Relaxed crystal structures

NaZnPO4 (P21/c), relaxed in r2SCAN+rVV10:
{"group": "P2_1/c", "cell": {"a": 5.16, "b": 9.879, "c": 8.963, "beta": 124.83}, "sites": [["Na", "4e", 0.1995, 0.1144, 0.4848], ["Zn", "4e", 0.3042, 0.671, 0.5053], ["P", "4e", 0.4171, 0.0968, 0.2202], ["O", "4e", 0.1078, 0.1238, 0.2039], ["O", "4e", 0.307, 0.642, 0.0853], ["O", "4e", 0.4106, 0.175, 0.0705], ["O", "4e", 0.4722, 0.5552, 0.7136]]}

CsZnPO4 (Pna21), relaxed in r2SCAN+rVV10:
{"group": "Pna2_1", "cell": {"a": 9.307, "b": 9.183, "c": 5.384}, "sites": [["Cs", "4a", 0.003, 0.2091, 0], ["Zn", "4a", 0.1768, 0.5837, 0.0074], ["P", "4a", 0.193, 0.4139, 0.5085], ["O", "4a", 0.0295, 0.3978, 0.508], ["O", "4a", 0.2392, 0.7742, 0.1128], ["O", "4a", 0.2394, 0.543, 0.6743], ["O", "4a", 0.2486, 0.4416, 0.2421]]}

Na2ZnSiO4 (Pc), relaxed in r2SCAN+rVV10:
{"group": "Pc", "cell": {"a": 5.206, "b": 5.416, "c": 8.731, "beta": 126.78}, "sites": [["Na", "2a", 0, 0.1852, 0], ["Na", "2a", 0.2598, 0.3189, 0.755], ["Zn", "2a", 0.4957, 0.1883, 0.5056], ["Si", "2a", 0.7388, 0.3133, 0.2531], ["O", "2a", 0.07, 0.2087, 0.4475], ["O", "2a", 0.4535, 0.2904, 0.2791], ["O", "2a", 0.6292, 0.1592, 0.0608], ["O", "2a", 0.7918, 0.3957, 0.7263]]}

Cs2Zn3S4 (Ibam), relaxed in r2SCAN+rVV10:
{"group": "Ibam", "cell": {"a": 5.785, "b": 11.265, "c": 13.848}, "sites": [["Cs", "8j", 0.2337, 0.3796, 0], ["Zn", "4a", 0, 0, 0.25], ["Zn", "8g", 0, 0.2743, 0.25], ["S", "16k", 0.2213, 0.1329, 0.1561]]}

YZnAsO (P4/nmm), relaxed in r2SCAN+rVV10:
{"group": "P4/nmm", "origin": 2, "cell": {"a": 3.924, "c": 8.817}, "sites": [["Y", "2c", 0.25, 0.25, 0.3771], ["Zn", "2a", 0.75, 0.25, 0], ["As", "2c", 0.25, 0.25, 0.8185], ["O", "2b", 0.75, 0.25, 0.5]]}

YZnPO (P4/nmm), relaxed in r2SCAN+rVV10:
{"group": "P4/nmm", "origin": 2, "cell": {"a": 3.87, "c": 8.613}, "sites": [["Y", "2c", 0.25, 0.25, 0.3717], ["Zn", "2a", 0.75, 0.25, 0], ["P", "2c", 0.25, 0.25, 0.8254], ["O", "2b", 0.75, 0.25, 0.5]]}
